Relaxed structures: Fm-3m ErAs(100) on P63/mmc InGaO3(11-20)

4 cells of ErAs(100) on 1 of InGaO3(11-20), with [001] along [1-100]; the film is strained by +4.8% and +0.2% in the plane and −0.5% along its normal. The learned potential PET-MAD placed the film on the substrate, for up to three pairs of terminations. DFT then relaxed up to 6 Å on each side of the interface, with the rest of the substrate held and the rest of the film rigid, and the same atoms of each slab alone.

The interface (20 As, 20 Er, 22 Ga, 22 In and 66 O atoms), relaxed in r2SCAN+rVV10:
150
Lattice="5.753 0 0 0 12.0271 0 0 0 44.8" pbc="T T F"
O 3.847 4.84 7.109
O 1.907 10.853 7.113
O 4.141 1.071 7.157
O 0.245 3.335 7.216
O 1.613 7.084 7.157
O 5.511 9.346 7.214
In 0.028 5.654 7.314
In 5.726 11.667 7.313
Ga 4.187 2.96 7.39
Ga 1.568 8.974 7.389
In 2.872 0.064 8.733
In 2.881 6.08 8.732
O 0.965 1.006 8.753
Ga 1.085 2.981 8.845
O 4.788 7.021 8.753
Ga 4.669 8.995 8.843
O 2.98 2.9 8.858
O 2.774 8.911 8.858
O 1.109 4.961 9.018
O 4.646 10.973 9.018
In 5.741 0.053 10.524
O 3.823 1.057 10.528
O 0.05 2.939 10.479
Ga 3.882 3.018 10.54
O 3.876 4.973 10.474
In 0.012 6.068 10.524
O 1.93 7.071 10.528
Ga 1.872 9.032 10.539
O 5.703 8.95 10.478
O 1.877 10.986 10.474
In 2.877 0 12.161
O 0.959 1.052 12.161
Ga 0.959 3.007 12.161
O 2.877 3.007 12.161
O 0.959 4.962 12.161
In 2.877 6.014 12.161
O 4.794 7.065 12.161
O 2.877 9.02 12.161
Ga 4.794 9.02 12.161
O 4.794 10.976 12.161
In 0 0 13.822
O 3.835 1.052 13.822
O 0 3.007 13.822
Ga 3.835 3.007 13.822
O 3.835 4.962 13.822
In 0 6.014 13.822
O 1.918 7.065 13.822
O 0 9.02 13.822
Ga 1.918 9.02 13.822
O 1.918 10.976 13.822
In 2.877 0 15.483
O 0.959 1.052 15.483
Ga 0.959 3.007 15.483
O 2.877 3.007 15.483
O 0.959 4.962 15.483
In 2.877 6.014 15.483
O 4.794 7.065 15.483
O 2.877 9.02 15.483
Ga 4.794 9.02 15.483
O 4.794 10.976 15.483
In 0 0 17.143
O 3.835 1.052 17.143
O 0 3.007 17.143
Ga 3.835 3.007 17.143
O 3.835 4.962 17.143
In 0 6.014 17.143
O 1.918 7.065 17.143
O 0 9.02 17.143
Ga 1.918 9.02 17.143
O 1.918 10.976 17.143
In 2.877 0 18.804
O 0.959 1.052 18.804
Ga 0.959 3.007 18.804
O 2.877 3.007 18.804
O 0.959 4.962 18.804
In 2.877 6.014 18.804
O 4.794 7.065 18.804
O 2.877 9.02 18.804
Ga 4.794 9.02 18.804
O 4.794 10.976 18.804
In 0 0 20.44
In 0 6.014 20.44
O 3.838 1.046 20.463
Ga 3.831 3.007 20.458
O 5.744 3.006 20.463
O 3.838 4.968 20.463
O 1.914 7.06 20.463
O 0.009 9.019 20.463
Ga 1.922 9.021 20.458
O 1.915 10.982 20.463
In 2.876 0.001 22.115
O 0.934 1.062 22.115
O 2.838 3.007 22.091
O 0.934 4.952 22.114
In 2.876 6.014 22.114
O 4.819 7.075 22.114
O 2.915 9.021 22.091
O 4.818 10.966 22.114
Ga 0.914 3.007 22.16
Ga 4.839 9.021 22.16
In 0 0 23.692
In 0 6.013 23.692
O 3.751 1.014 23.788
Ga 3.752 3.007 23.757
O 5.692 3.008 23.822
O 3.75 5.001 23.788
O 2.002 7.027 23.788
O 0.06 9.022 23.822
Ga 2 9.021 23.757
O 2.002 11.014 23.788
Er 2.876 0.001 25.645
Er 2.876 6.014 25.645
Er 0.078 3.008 26.026
Er 5.675 9.021 26.026
As 2.885 3.007 26.063
As 2.867 9.021 26.063
As 0 0.001 26.209
As -0.001 6.014 26.209
As 2.876 0.001 28.872
As 0.023 3.008 28.912
Er 2.9 3.008 28.925
As 2.876 6.014 28.872
Er 2.852 9.021 28.925
As 5.729 9.021 28.912
Er 0 0.001 28.983
Er 0 6.014 28.983
As 0 0.001 31.76
Er 2.876 0.001 31.76
Er 0 3.007 31.76
As 2.876 3.007 31.76
As 0 6.014 31.76
Er 2.876 6.014 31.76
Er 0 9.021 31.76
As 2.876 9.021 31.76
As 2.875 0.002 34.633
As 5.752 3.009 34.633
As 2.875 6.016 34.633
As 5.752 9.023 34.633
Er 5.752 0.003 34.667
Er 2.876 3.01 34.667
Er 5.752 6.017 34.667
Er 2.876 9.024 34.667
Er 2.873 0.004 37.446
Er 5.75 3.011 37.446
Er 2.873 6.018 37.446
Er 5.75 9.024 37.446
As 5.752 0.004 37.589
As 2.875 3.011 37.589
As 5.752 6.018 37.589
As 2.875 9.024 37.589

The strained slab of Fm-3m ErAs(100) alone (20 As and 20 Er atoms), relaxed in r2SCAN+rVV10:
40
Lattice="5.753 0 0 0 12.0271 0 0 0 25.6" pbc="T T F"
As 0 0.001 7.056
As 2.877 3.008 7.056
As 0 6.014 7.056
As 2.877 9.021 7.056
Er 2.876 0 7.216
Er 0 3.008 7.216
Er 2.876 6.014 7.216
Er 0 9.022 7.216
Er 0 0.001 9.94
Er 2.877 3.007 9.94
Er 0 6.014 9.94
Er 2.877 9.021 9.94
As 2.877 0.001 9.972
As 0 3.008 9.972
As 2.877 6.014 9.972
As 0 9.021 9.972
As 0 0 12.8
Er 2.877 0 12.8
Er 0 3.007 12.8
As 2.877 3.007 12.8
As 0 6.014 12.8
Er 2.877 6.014 12.8
Er 0 9.021 12.8
As 2.877 9.021 12.8
Er 0 0.003 15.706
As 2.876 0.002 15.673
Er 2.876 3.01 15.706
As 5.752 3.009 15.673
Er 0 6.016 15.706
As 2.876 6.016 15.673
Er 2.876 9.023 15.706
As 5.752 9.023 15.673
Er 2.873 0.004 18.486
Er 5.75 3.01 18.486
Er 2.873 6.017 18.486
Er 5.75 9.024 18.486
As 5.752 0.004 18.629
As 2.876 3.011 18.629
As 5.752 6.018 18.629
As 2.876 9.024 18.629
